Relaxed structures: phosphorene on HfNI

In the stack, the two sheets are strained by up to about 3% to share a cell.

The stack (Hf26I26N26P40), relaxed in r2SCAN+rVV10:
118
Lattice="9.7445 0 0 -3.8447 15.5707 0 0 0 26.6586" pbc="T T F"
I 7.646 0.398 6.99
I 1.354 1.596 6.99
I 4.806 2.794 6.989
I 8.258 3.991 6.989
I 1.965 5.189 6.989
I 5.418 6.387 6.989
I -0.875 7.585 6.989
I 2.577 8.783 6.99
I 6.029 9.98 6.99
I -0.263 11.178 6.99
I 3.189 12.376 6.99
I -3.103 13.573 6.99
I 0.349 14.771 6.989
Hf 9.743 -0.001 9.188
Hf 3.452 1.197 9.188
Hf 6.903 2.395 9.188
Hf 0.612 3.592 9.188
Hf 4.063 4.79 9.188
Hf 7.516 5.987 9.188
Hf 1.224 7.186 9.188
Hf 4.675 8.383 9.188
Hf -1.617 9.581 9.188
Hf 1.835 10.779 9.188
Hf 5.287 11.977 9.188
Hf -1.005 13.175 9.188
Hf 2.447 14.373 9.188
N 5.539 0.788 9.592
N 8.99 1.986 9.591
N 2.699 3.184 9.592
N 6.15 4.383 9.592
N -0.141 5.579 9.591
N 3.311 6.777 9.592
N 6.764 7.974 9.591
N 0.471 9.173 9.592
N 3.923 10.37 9.592
N -2.369 11.568 9.591
N 1.083 12.766 9.592
N 4.534 13.963 9.592
N -1.758 15.162 9.592
N 0.01 0.01 11.328
N 3.462 1.209 11.327
N 6.914 2.407 11.328
N 0.623 3.603 11.328
N 4.073 4.801 11.328
N 7.528 5.998 11.328
N 1.236 7.196 11.327
N 4.687 8.393 11.327
N -1.606 9.591 11.328
N 1.848 10.79 11.328
N 5.3 11.987 11.327
N -0.993 13.186 11.328
N 2.458 14.385 11.329
Hf 5.55 0.8 11.733
Hf 9.001 1.997 11.729
Hf 2.711 3.195 11.732
Hf 6.161 4.393 11.731
Hf -0.129 5.59 11.728
Hf 3.322 6.787 11.732
Hf 6.774 7.984 11.728
Hf 0.484 9.184 11.729
Hf 3.934 10.38 11.731
Hf -2.358 11.579 11.727
Hf 1.095 12.778 11.731
Hf 4.545 13.974 11.731
Hf -1.746 15.173 11.73
I 7.652 0.405 13.933
I 1.352 1.599 13.931
I 4.808 2.794 13.935
I 8.263 3.994 13.927
I 1.965 5.19 13.936
I 5.423 6.382 13.931
I -0.869 7.585 13.922
I 2.58 8.784 13.937
I 6.03 9.978 13.924
I -0.261 11.183 13.925
I 3.196 12.381 13.935
I -3.106 13.577 13.924
I 0.347 14.777 13.931
P 0.697 0.035 17.568
P 2.657 1.08 17.567
P 6.158 1.591 17.571
P 8.117 2.636 17.567
P 1.877 3.154 17.568
P 3.834 4.198 17.57
P 7.334 4.711 17.57
P -0.451 5.755 17.566
P 3.06 6.272 17.571
P 5.018 7.315 17.581
P -1.234 7.827 17.584
P 0.726 8.867 17.571
P 4.239 9.384 17.574
P 6.201 10.426 17.585
P -0.05 10.937 17.593
P 1.908 11.975 17.58
P 5.418 12.494 17.57
P -2.364 13.535 17.578
P 1.135 14.047 17.581
P 3.092 15.089 17.578
P 9.666 0.302 19.655
P 3.427 0.816 19.657
P 5.382 1.86 19.657
P 8.892 2.373 19.654
P 1.103 3.417 19.657
P 4.61 3.931 19.657
P 6.564 4.974 19.659
P 0.326 5.487 19.653
P 2.28 6.531 19.657
P 5.79 7.044 19.666
P 7.745 8.088 19.671
P 1.507 8.601 19.656
P 3.461 9.646 19.66
P 6.97 10.159 19.671
P -0.82 11.203 19.676
P 2.688 11.716 19.663
P 4.641 12.759 19.658
P -1.599 13.272 19.667
P 0.356 14.316 19.664
P 3.867 14.829 19.662
